Relaxed structures from a DFT study of interstitial Cl at the 30° Shockley partial in Si (Fd-3m)

They can include metastable forms and reference structures, such as a clean host or a free molecule. Learned potentials proposed many of the starting structures, and made any amorphous part.

The defect in the dipole's cell (ClSi576, charge +1), relaxed in r2SCAN:
577
Lattice="20.5541 -18.8822 0.9265 19.5229 18.8822 -0.7957 0 0 15.3992" pbc="T T T"
Si 12 9.028 -0.312
Si 27.568 9.827 -0.27
Si 25.38 6.678 -0.187
Si 25.363 9.026 -0.189
Si 14.242 9.801 -0.19
Si 14.279 12.166 -0.158
Si 21.014 2.744 -0.057
Si 16.549 3.531 -0.089
Si 16.502 5.887 -0.15
Si 23.171 5.888 -0.134
Si 18.726 6.668 -0.125
Si 18.711 9.024 -0.133
Si 20.934 9.809 -0.133
Si 20.945 12.165 -0.099
Si 16.517 12.951 -0.099
Si 23.163 12.953 -0.13
Si 23.199 15.309 -0.06
Si 16.576 15.309 -0.019
Si 18.815 16.108 -0.006
Si 12.377 -0.41 0.139
Si 14.548 0.389 0.064
Si 12.421 -2.777 0.264
Si 25.749 -2.724 0.259
Si 28.083 -6.656 0.414
Si 10.29 -6.034 0.434
Si 10.284 -3.725 0.436
Si 30.36 -5.941 0.548
Si 8.05 -6.724 0.554
Si 5.882 -2.77 0.673
Si 5.953 -0.389 0.852
Si 3.788 0.413 0.945
Si 30.665 -3.664 1.038
Si 32.849 -2.773 1.046
Si 39.552 -0.405 1.074
Si 37.358 0.397 1.13
Si 4.064 2.767 1.166
Si 6.332 3.531 1.245
Si 32.859 -0.392 1.335
Si 6.377 5.895 1.321
Si 33.116 3.603 1.434
Si 33.133 5.944 1.476
Si 8.627 6.645 1.521
Si 30.91 2.858 1.634
Si 28.701 6.717 1.596
Si 28.689 9.056 1.624
Si 10.893 9.803 1.606
Si 9.184 -0.623 1.717
Si 10.948 2.695 1.68
Si 13.138 5.878 1.683
Si 26.505 5.897 1.719
Si 15.366 9.023 1.748
Si 24.254 9.805 1.745
Si 24.345 2.75 1.835
Si 13.172 3.516 1.76
Si 26.546 3.541 1.758
Si 19.842 5.882 1.807
Si 15.37 6.663 1.761
Si 22.058 6.668 1.793
Si 22.04 9.02 1.787
Si 17.596 9.807 1.79
Si 17.62 12.166 1.828
Si 24.257 12.153 1.776
Si 19.846 12.956 1.837
Si 28.851 -0.397 1.904
Si 24.465 0.397 1.922
Si 17.676 2.744 1.858
Si 19.892 3.528 1.858
Si 19.898 15.312 1.914
Si 22.12 16.112 1.889
Si 15.592 -0.4 2.037
Si 22.262 -0.399 1.962
Si 11.244 0.369 2.035
Si 17.796 0.392 1.996
Si 17.962 -16.116 2.098
Si 20.188 -15.319 2.081
Si 20.172 -3.537 2.105
Si 15.722 -2.754 2.124
Si 22.387 -2.75 2.109
Si 20.238 -12.962 2.151
Si 15.821 -12.16 2.204
Si 22.468 -12.179 2.168
Si 15.82 -9.81 2.228
Si 22.483 -9.82 2.196
Si 18.036 -9.027 2.191
Si 24.717 -9.044 2.245
Si 18.013 -6.674 2.176
Si 24.702 -6.683 2.221
Si 13.57 -5.906 2.24
Si 20.23 -5.891 2.166
Si 13.525 -3.553 2.19
Si 26.904 -3.545 2.22
Si 11.388 -9.065 2.345
Si 26.936 -5.901 2.312
Si 9.171 -2.882 2.328
Si 30.906 0.597 2.26
Si 29.205 -9.854 2.409
Si 11.375 -6.727 2.369
Si 31.492 -6.706 2.525
Si 6.945 -5.953 2.498
Si 6.963 -3.615 2.548
Si 29.116 -2.711 2.458
Si 33.747 -5.941 2.709
Si 7.256 0.367 2.7
Si 33.924 -3.594 2.911
Si 36.132 -2.776 2.895
Si 2.718 -0.402 2.864
Si 0.527 0.401 2.92
Si 36.313 -0.412 3.066
Si 34.151 0.392 3.162
Si 7.476 2.707 3.153
Si 34.206 2.772 3.314
Si 32.027 6.715 3.419
Si 9.746 3.432 3.538
Si 29.793 3.71 3.521
Si 9.754 5.822 3.481
Si 29.788 6.021 3.53
Si 11.993 6.633 3.588
Si 12.009 9.008 3.558
Si 27.583 9.813 3.576
Si 14.314 2.736 3.726
Si 27.652 2.766 3.682
Si 16.495 5.881 3.702
Si 23.181 5.887 3.712
Si 18.72 6.666 3.724
Si 25.391 6.677 3.652
Si 18.711 9.023 3.716
Si 25.369 9.028 3.655
Si 14.248 9.79 3.674
Si 20.933 9.811 3.715
Si 14.284 12.152 3.719
Si 23.171 12.958 3.717
Si 27.695 0.395 3.793
Si 21.021 2.745 3.789
Si 16.54 3.525 3.762
Si 23.228 3.534 3.758
Si 20.952 12.168 3.75
Si 16.521 12.944 3.766
Si 23.22 15.315 3.786
Si 18.948 -0.396 3.91
Si 25.52 -0.398 3.886
Si 14.433 0.386 3.944
Si 21.151 0.392 3.884
Si 16.622 15.3 3.885
Si 18.839 16.107 3.876
Si 21.275 -16.113 4
Si 16.889 -15.311 4.05
Si 23.518 -15.32 4.024
Si 16.843 -3.54 4.047
Si 19.049 -2.749 4.018
Si 12.221 -0.428 4.045
Si 16.919 -12.955 4.111
Si 23.574 -12.962 4.097
Si 19.138 -12.171 4.086
Si 19.144 -9.815 4.113
Si 21.367 -9.033 4.117
Si 21.346 -6.677 4.1
Si 16.9 -5.892 4.102
Si 23.571 -5.898 4.129
Si 23.517 -3.543 4.055
Si 12.413 -2.774 4.12
Si 25.736 -2.744 4.095
Si 25.817 -12.188 4.163
Si 12.508 -9.835 4.24
Si 25.843 -9.821 4.184
Si 14.712 -9.03 4.162
Si 14.691 -6.681 4.153
Si 28.085 -9.046 4.305
Si 28.096 -6.667 4.261
Si 10.246 -5.914 4.29
Si 10.224 -3.553 4.299
Si 8.047 -6.723 4.404
Si 30.339 -5.86 4.381
Si 30.374 -3.472 4.379
Si 5.922 -2.788 4.516
Si 6.132 -0.427 4.639
Si 32.666 -2.737 4.718
Si 30.94 0.606 4.71
Si 3.924 0.394 4.75
Si 32.995 -0.399 5.047
Si 39.508 -0.405 4.973
Si 37.318 0.403 5.043
Si 4.083 2.758 5.006
Si 6.346 3.52 5.079
Si 6.385 5.888 5.162
Si 33.133 3.615 5.254
Si 33.139 5.952 5.321
Si 30.932 2.864 5.355
Si 8.631 6.643 5.367
Si 10.881 9.829 5.444
Si 10.921 2.68 5.546
Si 13.131 5.86 5.543
Si 28.695 6.726 5.489
Si 28.688 9.062 5.495
Si 13.158 3.495 5.618
Si 26.535 3.553 5.602
Si 26.497 5.906 5.573
Si 15.366 6.65 5.617
Si 22.058 6.669 5.635
Si 15.369 9.009 5.605
Si 22.039 9.021 5.633
Si 17.599 9.798 5.645
Si 24.251 9.809 5.587
Si 24.252 12.154 5.627
Si 28.98 -0.357 5.655
Si 17.678 2.745 5.702
Si 24.338 2.751 5.689
Si 19.892 3.531 5.701
Si 19.843 5.884 5.652
Si 17.628 12.156 5.683
Si 19.854 12.951 5.689
Si 22.145 16.11 5.741
Si 15.624 -0.401 5.84
Si 22.238 -0.399 5.837
Si 17.817 0.393 5.812
Si 24.433 0.397 5.805
Si 19.926 15.307 5.776
Si 20.187 -15.315 5.941
Si 17.961 -16.11 5.962
Si 20.236 -12.958 6.005
Si 15.826 -12.154 6.049
Si 22.466 -12.172 6.022
Si 22.485 -9.813 6.046
Si 18.037 -9.025 6.042
Si 18.01 -6.673 6.03
Si 20.226 -5.891 6.017
Si 13.53 -3.556 6.037
Si 20.165 -3.537 5.955
Si 15.725 -2.754 5.963
Si 22.378 -2.751 5.955
Si 11.087 0.348 5.986
Si 15.822 -9.806 6.078
Si 24.719 -9.034 6.095
Si 24.711 -6.671 6.068
Si 13.575 -5.908 6.082
Si 26.946 -5.879 6.147
Si 26.915 -3.512 6.053
Si 11.389 -9.067 6.169
Si 11.379 -6.73 6.169
Si 29.148 -2.68 6.161
Si 29.204 -9.857 6.257
Si 31.46 -6.672 6.341
Si 9.145 -2.872 6.306
Si 6.939 -5.955 6.352
Si 6.946 -3.619 6.427
Si 33.704 -5.906 6.545
Si 33.755 -3.538 6.656
Si 36.016 -2.765 6.708
Si 2.784 -0.402 6.667
Si 0.592 0.402 6.737
Si 7.09 0.396 6.654
Si 36.163 -0.399 6.948
Si 9.14 -0.62 6.963
Si 7.447 2.725 7.024
Si 33.957 0.424 7.054
Si 34.161 2.787 7.166
Si 9.746 5.828 7.335
Si 32.03 6.721 7.267
Si 9.732 3.441 7.394
Si 29.845 3.559 7.351
Si 29.829 5.917 7.37
Si 11.986 6.643 7.435
Si 11.999 9.021 7.393
Si 27.568 9.831 7.425
Si 27.652 2.785 7.52
Si 25.37 6.697 7.491
Si 25.359 9.039 7.499
Si 14.239 9.803 7.511
Si 14.268 12.17 7.542
Si 27.831 0.438 7.575
Si 14.33 2.734 7.575
Si 21.007 2.746 7.637
Si 16.549 3.528 7.613
Si 23.212 3.54 7.601
Si 16.504 5.883 7.554
Si 23.167 5.892 7.56
Si 18.728 6.665 7.576
Si 18.715 9.02 7.571
Si 20.936 9.807 7.568
Si 20.95 12.163 7.605
Si 16.509 12.951 7.602
Si 23.167 12.952 7.572
Si 23.208 15.307 7.649
Si 25.622 -0.386 7.702
Si 21.098 0.393 7.734
Si 16.569 15.31 7.69
Si 18.811 16.108 7.703
Si 21.292 -16.112 7.846
Si 12.377 -0.411 7.838
Si 18.899 -0.397 7.767
Si 14.549 0.388 7.764
Si 16.864 -15.315 7.903
Si 23.532 -15.321 7.866
Si 23.581 -12.962 7.941
Si 19.131 -12.173 7.938
Si 21.349 -6.675 7.948
Si 16.831 -3.538 7.897
Si 23.514 -3.535 7.895
Si 19.035 -2.749 7.865
Si 25.736 -2.737 7.924
Si 16.909 -12.957 7.963
Si 25.823 -12.193 8.007
Si 19.143 -9.816 7.963
Si 25.844 -9.824 8.03
Si 14.707 -9.032 8.013
Si 21.367 -9.032 7.967
Si 14.681 -6.682 8.006
Si 16.891 -5.891 7.953
Si 23.574 -5.892 7.973
Si 12.423 -2.777 7.963
Si 12.494 -9.816 8.091
Si 28.088 -6.661 8.1
Si 10.291 -6.033 8.133
Si 10.286 -3.725 8.135
Si 30.342 -3.444 8.114
Si 28.083 -9.042 8.15
Si 30.323 -5.837 8.212
Si 8.051 -6.721 8.252
Si 5.888 -2.771 8.378
Si 32.605 -2.715 8.563
Si 5.955 -0.39 8.555
Si 3.792 0.412 8.649
Si 39.552 -0.406 8.78
Si 37.359 0.398 8.837
Si 4.065 2.767 8.867
Si 6.333 3.531 8.946
Si 32.826 -0.371 8.985
Si 6.376 5.895 9.02
Si 33.117 3.615 9.129
Si 33.134 5.953 9.175
Si 8.626 6.646 9.22
Si 30.902 2.897 9.32
Si 28.697 6.73 9.29
Si 28.689 9.066 9.322
Si 10.877 9.835 9.286
Si 9.187 -0.624 9.418
Si 10.949 2.694 9.381
Si 26.51 3.607 9.416
Si 13.139 5.877 9.385
Si 26.488 5.944 9.4
Si 15.364 9.026 9.447
Si 24.257 9.803 9.445
Si 24.331 2.762 9.523
Si 13.173 3.515 9.462
Si 19.844 5.881 9.508
Si 15.37 6.665 9.462
Si 22.059 6.668 9.492
Si 22.042 9.019 9.487
Si 17.595 9.808 9.491
Si 17.616 12.167 9.526
Si 24.26 12.151 9.477
Si 19.844 12.955 9.538
Si 22.24 -0.394 9.648
Si 28.819 -0.344 9.572
Si 24.435 0.406 9.59
Si 17.677 2.743 9.559
Si 19.892 3.528 9.558
Si 19.893 15.311 9.618
Si 22.118 16.11 9.593
Si 15.592 -0.4 9.738
Si 11.246 0.368 9.736
Si 17.796 0.391 9.695
Si 17.963 -16.115 9.801
Si 20.19 -15.318 9.783
Si 20.157 -3.536 9.798
Si 15.723 -2.753 9.824
Si 22.365 -2.746 9.788
Si 20.238 -12.961 9.852
Si 15.823 -12.154 9.903
Si 22.468 -12.178 9.868
Si 15.821 -9.806 9.927
Si 22.483 -9.819 9.895
Si 18.037 -9.025 9.89
Si 24.715 -9.04 9.941
Si 18.012 -6.673 9.876
Si 24.7 -6.678 9.914
Si 13.572 -5.904 9.94
Si 20.228 -5.89 9.864
Si 13.526 -3.551 9.89
Si 26.877 -3.526 9.883
Si 29.094 -2.685 9.902
Si 30.885 0.637 9.913
Si 11.389 -9.061 10.044
Si 26.93 -5.889 9.989
Si 9.176 -2.883 10.029
Si 29.201 -9.854 10.103
Si 11.377 -6.723 10.069
Si 31.455 -6.664 10.171
Si 6.948 -5.955 10.199
Si 6.969 -3.616 10.251
Si 33.703 -5.91 10.381
Si 7.26 0.368 10.401
Si 33.743 -3.546 10.476
Si 36.013 -2.774 10.545
Si 2.718 -0.403 10.566
Si 0.527 0.4 10.622
Si 36.279 -0.418 10.755
Si 34.11 0.382 10.847
Si 7.478 2.708 10.853
Si 34.193 2.765 11.007
Si 32.03 6.723 11.118
Si 9.748 3.434 11.238
Si 29.787 3.74 11.211
Si 9.754 5.826 11.179
Si 29.787 6.044 11.227
Si 11.998 9.029 11.239
Si 27.581 0.551 11.35
Si 27.61 2.882 11.333
Si 11.989 6.647 11.282
Si 27.584 9.813 11.279
Si 14.317 2.736 11.427
Si 16.497 5.882 11.402
Si 23.18 5.89 11.413
Si 18.722 6.666 11.425
Si 25.389 6.683 11.357
Si 18.711 9.023 11.416
Si 25.369 9.031 11.36
Si 14.237 9.809 11.36
Si 20.934 9.809 11.416
Si 14.264 12.177 11.388
Si 20.952 12.166 11.449
Si 23.173 12.954 11.418
Si 21.02 2.746 11.49
Si 16.542 3.525 11.464
Si 23.226 3.537 11.456
Si 16.504 12.953 11.454
Si 16.549 15.312 11.542
Si 23.222 15.312 11.486
Si 18.948 -0.395 11.611
Si 25.472 -0.373 11.56
Si 14.436 0.386 11.646
Si 21.149 0.393 11.582
Si 18.79 16.108 11.556
Si 21.275 -16.114 11.701
Si 16.879 -15.315 11.747
Si 23.517 -15.32 11.725
Si 16.845 -3.539 11.749
Si 23.477 -3.539 11.733
Si 19.052 -2.748 11.72
Si 25.68 -2.727 11.739
Si 12.224 -0.428 11.746
Si 16.915 -12.958 11.811
Si 23.573 -12.962 11.797
Si 19.135 -12.172 11.785
Si 19.142 -9.816 11.813
Si 21.366 -9.034 11.816
Si 21.344 -6.677 11.799
Si 16.902 -5.891 11.802
Si 23.57 -5.896 11.823
Si 30.341 -3.467 11.824
Si 12.417 -2.774 11.822
Si 25.816 -12.188 11.862
Si 12.51 -9.829 11.941
Si 25.839 -9.821 11.881
Si 14.714 -9.026 11.862
Si 14.693 -6.678 11.854
Si 28.08 -6.667 11.938
Si 28.08 -9.046 11.999
Si 10.248 -5.913 11.991
Si 30.311 -5.847 12.046
Si 10.228 -3.553 12.001
Si 8.049 -6.723 12.106
Si 5.924 -2.789 12.216
Si 6.133 -0.427 12.339
Si 30.907 0.634 12.35
Si 32.608 -2.733 12.392
Si 3.926 0.394 12.45
Si 32.942 -0.401 12.737
Si 39.491 -0.406 12.667
Si 37.297 0.396 12.733
Si 4.084 2.758 12.705
Si 6.347 3.522 12.779
Si 6.385 5.89 12.861
Si 30.919 2.874 13.044
Si 33.126 3.611 12.951
Si 33.137 5.949 13.021
Si 8.632 6.647 13.065
Si 10.876 9.843 13.133
Si 28.807 -2.479 13.221
Si 28.816 -0.156 13.164
Si 10.921 2.681 13.245
Si 13.129 5.868 13.236
Si 28.697 6.724 13.197
Si 28.689 9.061 13.2
Si 13.158 3.5 13.315
Si 26.532 3.56 13.313
Si 26.497 5.911 13.282
Si 15.363 6.658 13.311
Si 22.061 6.668 13.339
Si 15.362 9.02 13.293
Si 22.04 9.019 13.335
Si 17.595 9.804 13.338
Si 24.254 9.802 13.295
Si 24.253 12.15 13.331
Si 17.682 2.745 13.404
Si 24.335 2.758 13.391
Si 19.896 3.53 13.406
Si 19.845 5.884 13.354
Si 17.62 12.163 13.371
Si 19.849 12.953 13.382
Si 22.13 16.111 13.429
Si 15.628 -0.401 13.542
Si 22.234 -0.397 13.539
Si 17.822 0.393 13.517
Si 24.425 0.404 13.505
Si 19.905 15.31 13.454
Si 20.18 -15.318 13.639
Si 17.95 -16.117 13.659
Si 20.233 -12.961 13.705
Si 15.824 -12.156 13.749
Si 22.464 -12.174 13.721
Si 22.483 -9.814 13.746
Si 18.037 -9.026 13.742
Si 18.011 -6.673 13.731
Si 20.228 -5.891 13.718
Si 13.533 -3.556 13.739
Si 20.169 -3.536 13.66
Si 26.785 -3.528 13.72
Si 15.729 -2.754 13.666
Si 22.384 -2.749 13.661
Si 11.087 0.349 13.686
Si 15.821 -9.807 13.778
Si 24.718 -9.035 13.794
Si 24.708 -6.672 13.768
Si 13.576 -5.908 13.783
Si 26.95 -5.89 13.837
Si 11.389 -9.067 13.871
Si 11.38 -6.73 13.871
Si 29.202 -9.851 13.951
Si 31.468 -6.651 14.011
Si 9.146 -2.872 14.006
Si 6.94 -5.957 14.054
Si 6.946 -3.62 14.127
Si 33.713 -5.908 14.242
Si 33.726 -3.547 14.353
Si 35.992 -2.767 14.403
Si 2.78 -0.402 14.361
Si 0.586 0.401 14.428
Si 7.091 0.397 14.353
Si 36.145 -0.401 14.642
Si 9.14 -0.62 14.661
Si 7.448 2.726 14.723
Cl 30.309 -2.189 14.833
Si 33.928 0.402 14.755
Si 34.146 2.77 14.867
Si 9.746 5.831 15.032
Si 32.029 6.714 14.968
Si 9.732 3.442 15.093
Si 29.851 3.538 15.062
Si 29.83 5.902 15.075
Si 11.985 6.648 15.13
Si 27.66 2.759 15.225
Si 27.829 0.403 15.281
Si 14.329 2.736 15.272
Si 23.22 3.536 15.312
Si 25.614 -0.381 15.406
Si 21.11 0.39 15.447
Si 21.289 -16.113 15.543
Si 18.907 -0.398 15.473
Si 16.852 -15.325 15.601
Si 23.53 -15.321 15.564
Si 23.581 -12.962 15.64
Si 19.127 -12.177 15.637
Si 21.351 -6.676 15.649
Si 16.836 -3.538 15.6
Si 23.526 -3.536 15.607
Si 19.043 -2.75 15.572
Si 16.904 -12.964 15.662
Si 25.825 -12.192 15.706
Si 19.142 -9.819 15.663
Si 25.844 -9.822 15.73
Si 14.706 -9.034 15.713
Si 21.367 -9.033 15.668
Si 14.681 -6.684 15.706
Si 16.891 -5.892 15.654
Si 23.579 -5.894 15.678
Si 12.493 -9.821 15.791
Si 28.087 -9.042 15.85
